Relaxed structures: Fm-3m LiI(111) on C2221 Y3TaO7(110)

6 cells of LiI(111) on 2 of Y3TaO7(110), with [11-2] along [001]; the film is strained by +1.5% and +1.5% in the plane and −0.7% along its normal. The learned potential PET-MAD placed the film on the substrate, for up to three pairs of terminations. DFT then relaxed up to 6 Å on each side of the interface, with the rest of the substrate held and the rest of the film rigid, and the same atoms of each slab alone.

The interface (36 I, 36 Li, 84 O, 12 Ta and 36 Y atoms), relaxed in r2SCAN+rVV10:
204
Lattice="0 7.4245 0 -12.8481 0 0 0 0 51.84" pbc="T T F"
O -9.116 2.911 6.548
O -2.692 2.911 6.548
O -6.574 3.998 7.722
O -0.15 3.998 7.722
O -6.636 7.154 7.708
O -0.212 7.154 7.708
O -9.013 5.577 7.816
O -2.589 5.577 7.816
O -10.273 0.383 7.987
O -3.849 0.383 7.987
Ta -8.492 3.655 8.019
Ta -2.068 3.655 8.019
Y -11.876 1.955 8.157
Y -5.452 1.955 8.157
Y -11.462 5.593 8.159
Y -5.038 5.593 8.159
Ta -8.443 7.366 8.345
Ta -2.019 7.366 8.345
O -7.814 1.823 8.69
O -1.39 1.823 8.69
O -10.462 3.604 8.769
O -4.038 3.604 8.769
O -8.305 3.871 10.222
O -1.881 3.871 10.222
O -8.434 7.16 10.189
O -2.01 7.16 10.189
O -11.773 1.746 10.285
O -5.349 1.746 10.285
O -11.733 5.653 10.341
O -5.309 5.653 10.341
Y -7.485 1.853 11.009
Y -1.061 1.853 11.009
Y -10.441 3.727 11.009
Y -4.017 3.727 11.009
Y -7.357 5.468 11.417
Y -0.933 5.468 11.417
Y -10.739 0 11.464
Y -4.315 0 11.464
O -9.542 1.867 12.034
O -3.118 1.867 12.034
O -9.446 5.568 12.088
O -3.022 5.568 12.088
O -6.532 0.188 12.293
O -0.108 0.188 12.293
O -6.658 3.405 12.389
O -0.234 3.405 12.389
O -10.857 7.236 13.787
O -4.433 7.236 13.787
O -10.906 4.02 13.937
O -4.482 4.02 13.937
O -6.94 5.568 13.873
O -0.516 5.568 13.873
Ta -12.794 0 14.287
Ta -6.37 0 14.287
Y -9.802 1.91 14.279
Y -3.378 1.91 14.279
Ta -12.786 3.712 14.275
Ta -6.362 3.712 14.275
Y -9.354 5.622 14.284
Y -2.93 5.622 14.284
O -8.249 0.308 14.625
O -1.825 0.308 14.625
O -12.216 1.856 14.69
O -5.792 1.856 14.69
O -8.299 3.524 14.775
O -1.875 3.524 14.775
O -12.498 7.117 16.173
O -6.074 7.117 16.173
O -12.624 3.9 16.269
O -6.2 3.9 16.269
O -9.71 1.856 16.474
O -3.286 1.856 16.474
O -9.627 5.568 16.533
O -3.203 5.568 16.533
Y -11.814 1.802 17.105
Y -5.39 1.802 17.105
Y -8.414 3.712 17.157
Y -1.99 3.712 17.157
Y -8.64 0 17.475
Y -2.216 0 17.475
Y -11.663 5.515 17.527
Y -5.239 5.515 17.527
O -7.426 1.856 18.1
O -1.002 1.856 18.1
O -7.343 5.568 18.159
O -0.919 5.568 18.159
O -10.853 0.188 18.363
O -4.429 0.188 18.363
O -10.979 3.405 18.459
O -4.555 3.405 18.459
O -8.766 3.961 19.913
O -2.358 3.964 19.92
O -11.239 5.565 19.941
O -8.751 7.229 19.851
O -2.335 7.228 19.854
O -4.819 5.563 19.956
Ta -10.685 0.001 20.323
Y -1.28 1.912 20.348
Ta -10.64 3.711 20.342
Y -0.844 5.566 20.347
Ta -4.263 7.419 20.338
Y -7.685 1.911 20.365
Ta -4.222 3.705 20.352
Y -7.267 5.575 20.356
O -10.118 1.843 20.731
O -3.723 1.844 20.733
O -12.583 0.262 20.806
O -6.156 0.254 20.833
O -12.564 3.492 20.812
O -6.147 3.508 20.846
O -10.342 7.118 22.191
O -3.894 7.143 22.223
O -10.399 3.879 22.34
O -4 3.86 22.389
O -1.304 2.015 22.507
O -7.628 5.467 22.545
O -1.238 5.454 22.498
O -7.656 1.979 22.562
Y -9.744 1.681 23.163
Y -3.279 1.657 23.22
Y -12.637 3.7 23.165
Y -6.199 3.741 23.193
Y -0.08 7.387 23.256
Y -6.607 7.385 23.381
Y -9.686 5.622 23.629
Y -3.204 5.651 23.656
O -11.768 1.753 23.893
O -11.808 5.623 24.075
O -5.366 5.642 24.128
O -5.318 1.751 24.172
O -8.674 0.053 24.389
O -2.095 0.07 24.37
I -1.874 3.559 25.741
I -8.763 3.481 25.782
Li -1.518 0.762 25.934
Li -9.165 0.637 26.02
Li -5.279 1.617 25.982
I -11.74 0.248 27.466
I -5.306 3.654 27.798
I -7.318 7.345 27.8
I -3.247 7.366 27.823
Li -9.579 6.377 29.243
Li -0.943 6.429 29.181
Li -7.119 2.295 29.329
Li -5.281 5.992 29.288
Li -3.492 2.318 29.35
Li -11.726 2.134 29.492
I -11.727 4.808 30.634
I -7.532 4.816 31.048
I -9.592 1.166 31.062
I -1.003 1.163 31.076
I -3.087 4.81 31.058
I -5.306 1.1 31.202
Li -9.584 3.606 32.74
Li -5.301 3.606 32.74
Li -1.018 3.606 32.74
Li -11.725 7.318 32.74
Li -7.442 7.318 32.74
Li -3.16 7.318 32.74
I -11.725 2.368 34.452
I -7.442 2.368 34.452
I -3.16 2.368 34.452
I -9.584 6.081 34.452
I -5.301 6.081 34.452
I -1.018 6.081 34.452
Li -9.584 1.131 36.163
Li -5.301 1.131 36.163
Li -1.018 1.131 36.163
Li -11.725 4.843 36.163
Li -7.442 4.843 36.163
Li -3.16 4.843 36.163
I -9.584 3.606 37.874
I -5.301 3.606 37.874
I -1.018 3.606 37.874
I -11.725 7.318 37.874
I -7.442 7.318 37.874
I -3.16 7.318 37.874
Li -11.725 2.368 39.585
Li -7.442 2.368 39.585
Li -3.16 2.368 39.585
Li -9.584 6.081 39.585
Li -5.301 6.081 39.585
Li -1.018 6.081 39.585
I -9.587 1.125 41.227
I -5.304 1.125 41.227
I -1.022 1.125 41.227
I -11.728 4.861 41.304
I -7.445 4.861 41.304
I -3.163 4.861 41.304
Li -11.731 7.418 42.889
Li -7.448 7.418 42.889
Li -3.166 7.418 42.889
Li -9.584 3.454 43.072
Li -5.302 3.454 43.072
Li -1.019 3.454 43.072
I -11.726 2.293 44.653
I -7.444 2.293 44.653
I -3.161 2.293 44.653
I -9.588 6.184 44.733
I -5.305 6.184 44.733
I -1.023 6.184 44.733
Li -11.733 4.79 45.373
Li -7.45 4.79 45.373
Li -3.167 4.79 45.373

The strained slab of Fm-3m LiI(111) alone (36 I and 36 Li atoms), relaxed in r2SCAN+rVV10:
72
Lattice="0 7.4245 0 -12.8481 0 0 0 0 32" pbc="T T F"
Li -9.589 1.162 6.821
Li -5.306 1.163 6.819
Li -1.022 1.162 6.815
I -11.732 7.163 7.383
I -7.448 7.163 7.38
I -3.163 7.164 7.383
I -9.587 3.664 7.5
I -5.297 3.664 7.502
I -1.016 3.661 7.499
Li -11.722 2.593 9.118
Li -7.439 2.601 9.11
Li -3.154 2.591 9.112
Li -9.583 6.013 9.206
Li -5.301 6.012 9.213
Li -1.016 6.011 9.206
I -9.588 1.127 10.83
I -5.306 1.127 10.831
I -1.022 1.125 10.831
I -11.726 4.869 10.92
I -7.445 4.87 10.919
I -3.162 4.867 10.919
Li -9.582 3.625 12.553
Li -5.3 3.625 12.553
Li -1.017 3.625 12.553
Li -11.724 7.338 12.553
Li -7.441 7.338 12.553
Li -3.158 7.338 12.553
I -11.724 2.388 14.264
I -7.441 2.388 14.264
I -3.158 2.388 14.264
I -9.582 6.1 14.264
I -5.3 6.1 14.264
I -1.017 6.1 14.264
Li -9.582 1.151 15.975
Li -5.3 1.151 15.975
Li -1.017 1.151 15.975
Li -11.724 4.863 15.975
Li -7.441 4.863 15.975
Li -3.158 4.863 15.975
I -9.582 3.625 17.686
I -5.3 3.625 17.686
I -1.017 3.625 17.686
I -11.724 7.338 17.686
I -7.441 7.338 17.686
I -3.158 7.338 17.686
Li -11.724 2.388 19.398
Li -7.441 2.388 19.398
Li -3.158 2.388 19.398
Li -9.582 6.1 19.398
Li -5.3 6.1 19.398
Li -1.017 6.1 19.398
I -9.585 1.144 21.04
I -5.303 1.144 21.04
I -1.02 1.144 21.04
I -11.727 4.88 21.116
I -7.444 4.88 21.116
I -3.161 4.88 21.116
Li -11.73 0.013 22.702
Li -7.447 0.013 22.702
Li -3.164 0.013 22.702
Li -9.583 3.473 22.885
Li -5.3 3.473 22.885
Li -1.018 3.473 22.885
I -11.725 2.313 24.465
I -7.442 2.313 24.465
I -3.16 2.313 24.465
I -9.587 6.204 24.546
I -5.304 6.204 24.546
I -1.021 6.204 24.546
Li -11.732 4.809 25.185
Li -7.449 4.809 25.185
Li -3.166 4.809 25.185

The interface (36 I, 36 Li, 84 O, 12 Ta and 36 Y atoms), relaxed in r2SCAN+rVV10:
204
Lattice="0 7.4245 0 -12.8481 0 0 0 0 53.76" pbc="T T F"
O -9.116 2.911 7.01
O -2.692 2.911 7.01
O -6.574 3.998 8.183
O -0.15 3.998 8.183
O -6.636 7.154 8.169
O -0.212 7.154 8.169
O -9.013 5.577 8.278
O -2.589 5.577 8.278
O -10.273 0.383 8.448
O -3.849 0.383 8.448
Ta -8.492 3.655 8.481
Ta -2.068 3.655 8.481
Y -11.876 1.955 8.618
Y -5.452 1.955 8.618
Y -11.462 5.593 8.621
Y -5.038 5.593 8.621
Ta -8.443 7.366 8.806
Ta -2.019 7.366 8.806
O -7.814 1.823 9.152
O -1.39 1.823 9.152
O -10.462 3.604 9.23
O -4.038 3.604 9.23
O -11.773 1.746 10.747
O -5.349 1.746 10.747
O -8.305 3.871 10.684
O -1.881 3.871 10.684
O -8.434 7.16 10.65
O -2.01 7.16 10.65
O -11.733 5.653 10.803
O -5.309 5.653 10.803
Y -7.485 1.853 11.47
Y -1.061 1.853 11.47
Y -10.441 3.727 11.471
Y -4.017 3.727 11.471
Y -10.739 0 11.925
Y -4.315 0 11.925
Y -7.357 5.468 11.879
Y -0.933 5.468 11.879
O -9.542 1.867 12.496
O -3.118 1.867 12.496
O -9.446 5.568 12.55
O -3.022 5.568 12.55
O -6.532 0.188 12.755
O -0.108 0.188 12.755
O -6.658 3.405 12.851
O -0.234 3.405 12.851
O -10.857 7.236 14.248
O -4.433 7.236 14.248
O -6.94 5.568 14.334
O -0.516 5.568 14.334
O -10.906 4.02 14.399
O -4.482 4.02 14.399
Ta -12.794 0 14.749
Ta -6.37 0 14.749
Y -9.802 1.91 14.74
Y -3.378 1.91 14.74
Ta -12.786 3.712 14.737
Ta -6.362 3.712 14.737
Y -9.354 5.622 14.745
Y -2.93 5.622 14.745
O -8.249 0.308 15.086
O -1.825 0.308 15.086
O -12.216 1.856 15.151
O -5.792 1.856 15.151
O -8.299 3.524 15.237
O -1.875 3.524 15.237
O -12.498 7.117 16.635
O -6.074 7.117 16.635
O -12.624 3.9 16.731
O -6.2 3.9 16.731
O -9.71 1.856 16.936
O -3.286 1.856 16.936
O -9.627 5.568 16.994
O -3.203 5.568 16.994
Y -11.814 1.802 17.567
Y -5.39 1.802 17.567
Y -8.414 3.712 17.619
Y -1.99 3.712 17.619
Y -8.64 0 17.937
Y -2.216 0 17.937
Y -11.663 5.515 17.989
Y -5.239 5.515 17.989
O -7.426 1.856 18.561
O -1.002 1.856 18.561
O -7.343 5.568 18.62
O -0.919 5.568 18.62
O -10.853 0.188 18.825
O -4.429 0.188 18.825
O -10.979 3.405 18.921
O -4.555 3.405 18.921
O -8.751 7.239 20.253
O -8.776 3.969 20.36
O -2.35 3.951 20.384
O -11.259 5.565 20.409
O -4.82 5.564 20.409
O -2.338 7.225 20.361
Ta -4.28 0.004 20.797
Y -7.723 1.902 20.788
Ta -10.637 3.711 20.804
Ta -4.223 3.704 20.811
Y -7.274 5.585 20.796
Y -0.846 5.565 20.835
Ta -10.688 7.422 20.789
Y -1.281 1.913 20.859
O -6.178 0.27 21.235
O -10.149 1.844 21.175
O -3.718 1.837 21.226
O -6.159 3.479 21.246
O -12.561 3.493 21.293
O -12.566 0.25 21.353
O -10.113 7.099 22.587
O -4.048 7.1 22.708
O -10.361 3.866 22.815
O -4.05 3.922 22.811
O -7.696 1.978 22.97
O -1.335 2.082 23.038
O -1.251 5.412 23.009
O -7.571 5.457 22.978
Y -12.577 3.708 23.611
Y -6.224 3.652 23.557
Y -9.71 1.617 23.665
Y -3.321 1.607 23.756
Y -6.526 7.417 23.757
Y -0.191 7.42 23.846
Y -9.605 5.625 24.067
Y -3.233 5.64 24.089
O -11.742 1.726 24.276
O -5.383 1.757 24.39
O -11.736 5.716 24.45
O -2.214 0.011 24.805
O -5.421 5.639 24.78
O -8.556 0.035 24.929
I -8.273 3.523 26.222
I -3.285 3.496 26.509
Li -5.651 5.116 26.476
Li -8.373 0.561 26.64
I -12.289 3.648 26.897
Li -10.176 4.808 28.26
Li -1.462 4.882 28.29
Li -3.691 1.595 28.526
Li -12.279 1.664 28.682
I -8.09 6.55 29.15
I -3.679 6.438 29.536
I -12.291 6.505 29.724
I -5.863 2.714 29.777
I -10.084 2.697 30.025
I -1.615 2.672 30.087
Li -5.857 0.275 31.247
Li -10.025 0.123 31.379
Li -1.633 0.081 31.544
Li -3.889 3.835 31.526
Li -7.884 3.749 31.556
Li -12.202 3.831 31.68
I -12.275 1.403 33.218
I -7.992 1.403 33.218
I -3.709 1.403 33.218
I -10.133 5.116 33.218
I -5.851 5.116 33.218
I -1.568 5.116 33.218
Li -10.133 2.641 34.929
Li -5.851 2.641 34.929
Li -1.568 2.641 34.929
Li -12.275 6.353 34.929
Li -7.992 6.353 34.929
Li -3.709 6.353 34.929
I -10.133 0.166 36.64
I -5.851 0.166 36.64
I -1.568 0.166 36.64
I -12.275 3.878 36.64
I -7.992 3.878 36.64
I -3.709 3.878 36.64
Li -12.275 1.403 38.351
Li -7.992 1.403 38.351
Li -3.709 1.403 38.351
Li -10.133 5.116 38.351
Li -5.851 5.116 38.351
Li -1.568 5.116 38.351
I -10.133 2.641 40.062
I -5.851 2.641 40.062
I -1.568 2.641 40.062
I -12.275 6.353 40.062
I -7.992 6.353 40.062
I -3.709 6.353 40.062
Li -10.131 0.075 41.709
Li -5.848 0.075 41.709
Li -1.565 0.075 41.709
Li -12.268 4.006 41.878
Li -7.986 4.006 41.878
Li -3.703 4.006 41.878
I -12.271 1.401 43.279
I -7.988 1.401 43.279
I -3.706 1.401 43.279
I -10.14 5.097 43.63
I -5.858 5.097 43.63
I -1.575 5.097 43.63
Li -10.128 2.495 44.761
Li -5.845 2.495 44.761
Li -1.562 2.495 44.761
Li -12.247 7.211 45.599
Li -7.964 7.211 45.599
Li -3.682 7.211 45.599
I -10.109 0.805 46.88
I -5.826 0.805 46.88
I -1.543 0.805 46.88

The strained slab of Fm-3m LiI(111) alone (36 I and 36 Li atoms), relaxed in r2SCAN+rVV10:
72
Lattice="0 7.4245 0 -12.8481 0 0 0 0 33.6" pbc="T T F"
I -12.279 3.216 6.561
I -7.996 3.216 6.561
I -3.714 3.216 6.561
Li -10.137 4.234 7.857
Li -5.854 4.234 7.857
Li -1.572 4.234 7.857
Li -12.276 1.522 8.673
Li -7.994 1.522 8.673
Li -3.711 1.522 8.673
I -12.279 6.338 9.814
I -7.997 6.338 9.814
I -3.714 6.338 9.814
I -10.137 2.604 10.161
I -5.854 2.604 10.161
I -1.571 2.604 10.161
Li -10.143 0.023 11.58
Li -5.86 0.023 11.58
Li -1.577 0.023 11.58
Li -12.282 3.951 11.722
Li -8 3.951 11.722
Li -3.717 3.951 11.722
I -12.279 1.369 13.376
I -7.996 1.369 13.376
I -3.713 1.369 13.376
I -10.137 5.081 13.376
I -5.855 5.081 13.376
I -1.572 5.081 13.376
Li -10.137 2.606 15.087
Li -5.855 2.606 15.087
Li -1.572 2.606 15.087
Li -12.279 6.318 15.087
Li -7.996 6.318 15.087
Li -3.713 6.318 15.087
I -10.137 0.131 16.798
I -5.855 0.131 16.798
I -1.572 0.131 16.798
I -12.279 3.843 16.798
I -7.996 3.843 16.798
I -3.713 3.843 16.798
Li -12.279 1.369 18.509
Li -7.996 1.369 18.509
Li -3.713 1.369 18.509
Li -10.137 5.081 18.509
Li -5.855 5.081 18.509
Li -1.572 5.081 18.509
I -10.137 2.606 20.22
I -5.855 2.606 20.22
I -1.572 2.606 20.22
I -12.279 6.318 20.22
I -7.996 6.318 20.22
I -3.713 6.318 20.22
Li -10.135 0.04 21.867
Li -5.852 0.04 21.867
Li -1.569 0.04 21.867
Li -12.273 3.971 22.036
Li -7.99 3.971 22.036
Li -3.707 3.971 22.036
I -12.275 1.366 23.437
I -7.992 1.366 23.437
I -3.71 1.366 23.437
I -10.144 5.062 23.788
I -5.862 5.062 23.788
I -1.579 5.062 23.788
Li -10.132 2.46 24.919
Li -5.849 2.46 24.919
Li -1.566 2.46 24.919
Li -12.251 7.176 25.757
Li -7.968 7.176 25.757
Li -3.686 7.176 25.757
I -10.113 0.77 27.038
I -5.83 0.77 27.038
I -1.548 0.77 27.038

The interface (36 I, 36 Li, 84 O, 12 Ta and 36 Y atoms), relaxed in r2SCAN+rVV10:
204
Lattice="0 7.4245 0 -12.8481 0 0 0 0 51.2" pbc="T T F"
O -10.548 3.737 6.849
O -4.124 3.737 6.849
O -7.382 1.874 6.997
O -0.958 1.874 6.997
O -7.415 5.501 7.206
O -0.991 5.501 7.206
Y -9.498 1.954 7.557
Y -3.074 1.954 7.557
Y -12.584 3.684 7.704
Y -6.16 3.684 7.704
Y -9.423 5.281 7.967
Y -2.999 5.281 7.967
Y -6.603 7.416 8.045
Y -0.179 7.416 8.045
O -11.543 1.722 8.617
O -5.119 1.722 8.617
O -11.442 5.785 8.587
O -5.018 5.785 8.587
O -8.778 0.171 8.825
O -2.354 0.171 8.825
O -8.801 3.376 8.981
O -2.377 3.376 8.981
O -6.569 3.981 10.363
O -0.145 3.981 10.363
O -9.032 5.548 10.434
O -2.607 5.548 10.434
O -6.606 7.205 10.36
O -0.182 7.205 10.36
Y -11.878 1.871 10.802
Y -5.454 1.871 10.802
Y -11.466 5.624 10.785
Y -5.042 5.624 10.785
Ta -8.531 7.417 10.829
Ta -2.107 7.417 10.829
Ta -8.446 3.713 10.853
Ta -2.022 3.713 10.853
O -7.907 1.852 11.24
O -1.483 1.852 11.24
O -10.393 0.242 11.275
O -3.969 0.242 11.275
O -10.393 3.516 11.323
O -3.97 3.516 11.323
O -8.177 7.117 12.713
O -1.753 7.117 12.713
O -8.303 3.9 12.809
O -1.879 3.9 12.809
O -11.813 1.856 13.013
O -5.388 1.856 13.013
O -11.73 5.568 13.072
O -5.306 5.568 13.072
Y -7.493 1.802 13.645
Y -1.069 1.802 13.645
Y -10.516 3.712 13.697
Y -4.092 3.712 13.697
Y -10.742 0 14.015
Y -4.318 0 14.015
Y -7.341 5.515 14.067
Y -0.917 5.515 14.067
O -9.528 1.856 14.639
O -3.105 1.856 14.639
O -9.446 5.568 14.698
O -3.022 5.568 14.698
O -6.532 0.188 14.903
O -0.108 0.188 14.903
O -6.658 3.405 14.999
O -0.234 3.405 14.999
O -10.857 7.236 16.397
O -4.433 7.236 16.397
O -10.906 4.02 16.547
O -4.482 4.02 16.547
O -6.94 5.568 16.482
O -0.516 5.568 16.482
Ta -12.794 0 16.897
Ta -6.37 0 16.897
Y -9.802 1.91 16.888
Y -3.378 1.91 16.888
Ta -12.786 3.712 16.885
Ta -6.362 3.712 16.885
Y -9.354 5.622 16.893
Y -2.93 5.622 16.893
O -8.249 0.308 17.235
O -1.825 0.308 17.235
O -12.216 1.856 17.299
O -5.792 1.856 17.299
O -8.299 3.524 17.385
O -1.875 3.524 17.385
O -12.498 7.117 18.783
O -6.074 7.117 18.783
O -12.624 3.9 18.879
O -6.2 3.9 18.879
O -9.7 1.823 19.077
O -3.275 1.838 19.067
O -9.606 5.587 19.142
O -3.164 5.569 19.129
Y -11.808 1.771 19.723
Y -5.367 1.758 19.733
Y -8.413 3.704 19.719
Y -1.985 3.694 19.719
Y -2.218 0.006 20.129
Y -5.225 5.547 20.121
Y -11.677 5.555 20.144
Y -8.671 0.001 20.157
O -7.427 1.919 20.829
O -0.985 1.92 20.821
O -4.368 0.141 20.882
O -10.852 0.167 20.943
O -10.723 3.471 20.921
O -0.93 5.45 20.896
O -7.357 5.479 20.868
O -4.279 3.448 20.956
O -4.887 5.532 22.42
O -2.236 7.304 22.383
O -11.318 5.551 22.49
O -8.711 7.254 22.459
Ta -10.711 3.659 22.765
Ta -4.283 3.669 22.805
Y -7.206 5.61 23.013
Ta -10.653 7.395 23.032
Ta -4.24 7.396 22.98
Y -7.689 1.896 23.055
Y -1.316 1.887 23.088
O -8.867 4.101 23.051
O -2.443 4.083 23.146
Y -0.851 5.627 23.06
O -6.138 0.298 23.206
O -10.139 1.871 23.249
O -3.753 1.865 23.252
O -12.526 3.41 23.318
O -6.112 3.462 23.364
O -12.556 0.308 23.489
O -3.687 6.721 24.541
O -10.257 6.857 24.713
Li -12.054 0.047 25.403
Li -9.117 7.187 26.084
Li -4.157 7.277 26.171
I -6.683 1.122 26.417
I -1.873 1.42 26.394
I -0.034 5.114 26.462
I -8.382 4.738 26.577
I -4.317 4.616 26.774
I -10.751 1.584 27.133
Li -6.454 5.916 28.202
Li -2.104 5.939 28.197
Li -8.421 2.513 28.389
Li -0.148 2.56 28.4
Li -10.927 6.261 28.546
Li -4.313 2.614 28.613
I -4.311 0.038 29.893
I -8.57 0.009 30.123
I -0.135 0.044 30.138
I -2.151 3.744 30.14
I -6.467 3.708 30.189
I -10.776 3.874 30.2
Li -10.758 1.28 31.824
Li -6.476 1.28 31.824
Li -2.193 1.28 31.824
Li -8.617 4.993 31.824
Li -4.335 4.993 31.824
Li -0.052 4.993 31.824
I -8.617 2.518 33.535
I -4.335 2.518 33.535
I -0.052 2.518 33.535
I -10.758 6.23 33.535
I -6.476 6.23 33.535
I -2.193 6.23 33.535
Li -8.617 0.043 35.246
Li -4.335 0.043 35.246
Li -0.052 0.043 35.246
Li -10.758 3.755 35.246
Li -6.476 3.755 35.246
Li -2.193 3.755 35.246
I -10.758 1.28 36.958
I -6.476 1.28 36.958
I -2.193 1.28 36.958
I -8.617 4.993 36.958
I -4.335 4.993 36.958
I -0.052 4.993 36.958
Li -8.617 2.518 38.669
Li -4.335 2.518 38.669
Li -0.052 2.518 38.669
Li -10.758 6.23 38.669
Li -6.476 6.23 38.669
Li -2.193 6.23 38.669
I -8.62 0.049 40.311
I -4.338 0.049 40.311
I -0.055 0.049 40.311
I -10.762 3.738 40.388
I -6.479 3.738 40.388
I -2.196 3.738 40.388
Li -10.764 1.18 41.973
Li -6.482 1.18 41.973
Li -2.199 1.18 41.973
Li -8.618 5.145 42.156
Li -4.335 5.145 42.156
Li -0.052 5.145 42.156
I -10.76 6.305 43.736
I -6.477 6.305 43.736
I -2.195 6.305 43.736
I -8.622 2.414 43.817
I -4.339 2.414 43.817
I -0.056 2.414 43.817
Li -10.766 3.809 44.456
Li -6.484 3.809 44.456
Li -2.201 3.809 44.456
